Relaxed structures: HBiSe2O6

In HBiSe2O6, one Bi atom in 4 was replaced by Mg or Ge. All runs used one cell of 40 atoms, in which the atoms and the lattice relaxed.

HBiSe2O6 (Cmc21), relaxed in r2SCAN+D3(BJ):
{"group": "Cmc2_1", "cell": {"a": 5.709, "b": 6.777, "c": 17.296}, "sites": [["Bi", "4a", 0, 0.0424, 0.9995], ["H", "4a", 0, 0.2779, 0.2147], ["O", "4a", 0, 0.277, 0.487], ["O", "4a", 0, 0.4196, 0.2227], ["O", "8b", 0.2284, 0.4142, 0.0904], ["O", "8b", 0.2295, 0.4699, 0.9043], ["Se", "4a", 0, 0.3744, 0.3926], ["Se", "4a", 0, 0.4636, 0.6291]]}

HBiSe2O6 (Cmc21), relaxed in HSE06+D3(BJ):
{"group": "Cmc2_1", "cell": {"a": 5.683, "b": 6.781, "c": 17.372}, "sites": [["Bi", "4a", 0, 0.0117, 0.4999], ["H", "4a", 0, 0.2484, 0.2189], ["O", "4a", 0, 0.3286, 0.4866], ["O", "4a", 0, 0.3907, 0.221], ["O", "8b", 0.2277, 0.3646, 0.09], ["O", "8b", 0.2297, 0.4213, 0.9045], ["Se", "4a", 0, 0.4245, 0.3933], ["Se", "4a", 0, 0.4908, 0.1264]]}

Mg substituting for Bi in HBiSe2O6 (Cmc21), 1 in 4, spin-polarized, relaxed in rVV10:
40
Lattice="5.6663 0 0 0 -6.9598 0.3782 -2.8332 4.45 -17.1883" pbc="T T T"
O 2.833 1.905 -16.894
O 0 -1.545 -16.669
O -1.331 3.731 -15.507
O 1.331 3.731 -15.507
O -1.499 0.295 -15.247
O 1.499 0.295 -15.247
Se 2.833 1.389 -15.136
Se 0 -2.137 -14.961
O 0 -2.22 -12.197
O 2.833 1.576 -12.187
H 0 -1.243 -12.101
H 2.833 2.55 -12.066
Se 0 -2.905 -10.477
Se 2.833 0.771 -10.506
O -1.352 -2.013 -9.902
O 1.352 -2.013 -9.902
O -1.5 1.613 -9.833
O 1.5 1.613 -9.833
Mg 0 1.369 -8.451
O 2.833 -0.485 -8.279
Bi 2.833 -2.714 -8.194
O 0 -3.624 -7.788
O 1.467 1.387 -6.922
O 4.199 1.387 -6.922
Se 2.833 0.382 -6.752
O 1.406 -1.934 -6.361
O 4.26 -1.934 -6.361
Se 0 -2.941 -6.169
H 2.833 -1.448 -4.344
O 2.833 -0.507 -4.054
H 0 -5.682 -3.656
O 0 -4.704 -3.731
Se 2.833 -0.273 -2.215
Se 0 -3.936 -2.07
O 1.51 -1.271 -1.726
O 4.156 -1.271 -1.726
O 1.319 -4.794 -1.373
O 4.347 -4.794 -1.373
Bi 0 -0.351 -0.087
Bi 2.833 -3.783 0.181

Mg substituting for Bi in HBiSe2O6 (Cmc21), 1 in 4, spin-polarized, relaxed in r2SCAN+D3(BJ):
40
Lattice="5.5972 0 0 0 -6.976 0.484 -2.7986 4.731 -17.0176" pbc="T T T"
O 2.799 2.492 -16.697
O 0 -0.965 -16.413
O -1.494 0.9 -15.105
O 1.494 0.9 -15.105
Se 2.799 1.973 -15.002
O -1.301 -2.634 -14.925
O 1.301 -2.634 -14.925
Se 0 -1.564 -14.763
O 0 -2.126 -11.96
O 2.799 1.76 -11.957
H 0 -1.179 -11.749
H 2.799 2.699 -11.713
Se 0 -2.979 -10.381
Se 2.799 0.783 -10.439
O -1.327 -2.182 -9.725
O 1.327 -2.182 -9.725
O -1.488 1.507 -9.691
O 1.488 1.507 -9.691
Mg 0 1.307 -8.334
O 2.799 -0.591 -8.184
Bi 2.799 -2.784 -8.033
O 0 -3.735 -7.558
O 1.46 1.256 -6.836
O 4.137 1.256 -6.836
Se 2.799 0.286 -6.721
O 1.368 -1.967 -6.319
O 4.229 -1.967 -6.319
Se 0 -2.948 -6.047
H 2.799 -1.463 -4.169
O 2.799 -0.508 -3.99
O 0 -4.867 -3.55
H 0 -5.804 -3.297
Se 2.799 -0.101 -2.232
Se 0 -3.849 -2.085
O 1.5 -1.031 -1.69
O 4.097 -1.031 -1.69
O 1.294 -4.558 -1.283
O 4.303 -4.558 -1.283
Bi 0 -0.101 -0.101
Bi 2.799 -3.539 0.206

Mg substituting for Bi in HBiSe2O6 (Cmc21), 1 in 4, spin-polarized, relaxed in HSE06+D3(BJ):
40
Lattice="5.576 0 0 0 -7.0081 0.3645 -2.788 4.4608 -16.9374" pbc="T T T"
O 2.788 2.04 -16.664
O 0 -1.439 -16.444
O -1.295 3.891 -15.353
O 1.295 3.891 -15.353
O -1.489 0.432 -15.111
O 1.489 0.432 -15.111
Se 2.788 1.493 -14.996
Se 0 -2.06 -14.818
O 0 -2.294 -11.949
H 0 -1.33 -11.867
O 2.788 1.635 -11.913
H 2.788 2.59 -11.768
Se 2.788 0.768 -10.356
Se 0 -2.975 -10.311
O -1.315 -2.125 -9.725
O 1.315 -2.125 -9.725
O -1.491 1.527 -9.639
O 1.491 1.527 -9.639
Mg 0 1.33 -8.3
O 2.788 -0.575 -8.156
Bi 2.788 -2.767 -8.081
O 0 -3.756 -7.606
O 1.451 1.214 -6.763
O 4.125 1.214 -6.763
Se 2.788 0.264 -6.695
O 1.356 -1.994 -6.37
O 4.22 -1.994 -6.37
Se 0 -2.97 -6.105
H 2.788 -1.58 -4.185
O 2.788 -0.633 -3.99
O 0 -4.914 -3.647
H 0 -5.861 -3.459
Se 2.788 -0.239 -2.251
Se 0 -3.977 -2.149
O 1.499 -1.167 -1.72
O 4.077 -1.167 -1.72
O 1.285 -4.715 -1.382
O 4.291 -4.715 -1.382
Bi 0 -0.294 -0.122
Bi 2.788 -3.755 0.125

Ge substituting for Bi in HBiSe2O6 (Cmc21), 1 in 4, spin-polarized, relaxed in rVV10:
40
Lattice="5.6603 0 0 0 -6.9285 0.0223 -2.8301 3.5229 -17.4583" pbc="T T T"
Bi 0 -0.071 -17.417
Bi 2.83 3.382 -17.443
O 0 -2.297 -17.206
O 2.83 1.16 -17.193
O -1.495 -0.549 -15.663
O 1.495 -0.549 -15.663
O -1.332 2.911 -15.704
O 1.332 2.911 -15.704
Se 0 -2.925 -15.503
Se 2.83 0.533 -15.483
O 0 -2.695 -12.713
H 0 -1.716 -12.641
O 2.83 0.674 -12.499
H 2.83 1.655 -12.482
Se 0 -3.403 -11.01
Se 2.83 0.052 -10.739
O -1.349 -2.536 -10.392
O 1.349 -2.536 -10.392
O -1.503 1.021 -10.157
O 1.503 1.021 -10.157
Bi 2.83 -3.356 -8.731
Ge 0 0.625 -8.671
O 2.83 -1.145 -8.587
O 0 -4.429 -8.473
O 1.48 0.682 -7.21
O 4.18 0.682 -7.21
Se 2.83 -0.412 -6.972
O 1.362 -2.786 -6.893
O 4.299 -2.786 -6.893
Se 0 -3.812 -6.713
H 2.83 -1.681 -4.004
O 2.83 -0.699 -3.988
H 0 -5.18 -3.896
O 0 -4.2 -3.925
Se 0 -3.57 -2.181
Se 2.83 -0.118 -2.231
O 1.319 -4.496 -1.58
O 4.341 -4.496 -1.58
O 1.51 -1.044 -1.627
O 4.15 -1.044 -1.627

Ge substituting for Bi in HBiSe2O6 (Cmc21), 1 in 4, spin-polarized, relaxed in r2SCAN+D3(BJ):
40
Lattice="5.5656 0 0 0 -6.9047 -0.0029 -2.7828 3.448 -17.2808" pbc="T T T"
Bi 2.783 -3.165 -17.267
Bi 0 0.298 -17.258
O 0 -1.88 -17.031
O 2.783 1.565 -17.009
O -1.299 -3.598 -15.586
O 1.299 -3.598 -15.586
O -1.48 -0.145 -15.563
O 1.48 -0.145 -15.563
Se 0 -2.529 -15.391
Se 2.783 0.915 -15.368
O 0 -2.868 -12.573
H 0 -1.924 -12.35
O 2.783 0.485 -12.298
H 2.783 1.445 -12.163
Se 0 -3.783 -11.027
Se 2.783 -0.302 -10.675
O -1.319 -3.025 -10.32
O 1.319 -3.025 -10.32
O -1.47 0.575 -10.043
O 1.47 0.575 -10.043
Bi 2.783 -3.808 -8.688
Ge 0 0.141 -8.596
O 2.783 -1.632 -8.536
O 0 -4.937 -8.403
O 1.45 0.166 -7.204
O 4.116 0.166 -7.204
Se 2.783 -0.892 -6.98
O 1.324 -3.285 -6.921
O 4.241 -3.285 -6.921
Se 0 -4.295 -6.719
O 0 -4.063 -3.863
O 2.783 -0.53 -3.907
H 2.783 -1.493 -3.79
H 0 -5.017 -3.688
Se 0 -3.222 -2.268
Se 2.783 0.233 -2.276
O 1.295 -4.034 -1.575
O 4.27 -4.034 -1.575
O 1.487 -0.597 -1.601
O 4.079 -0.597 -1.601
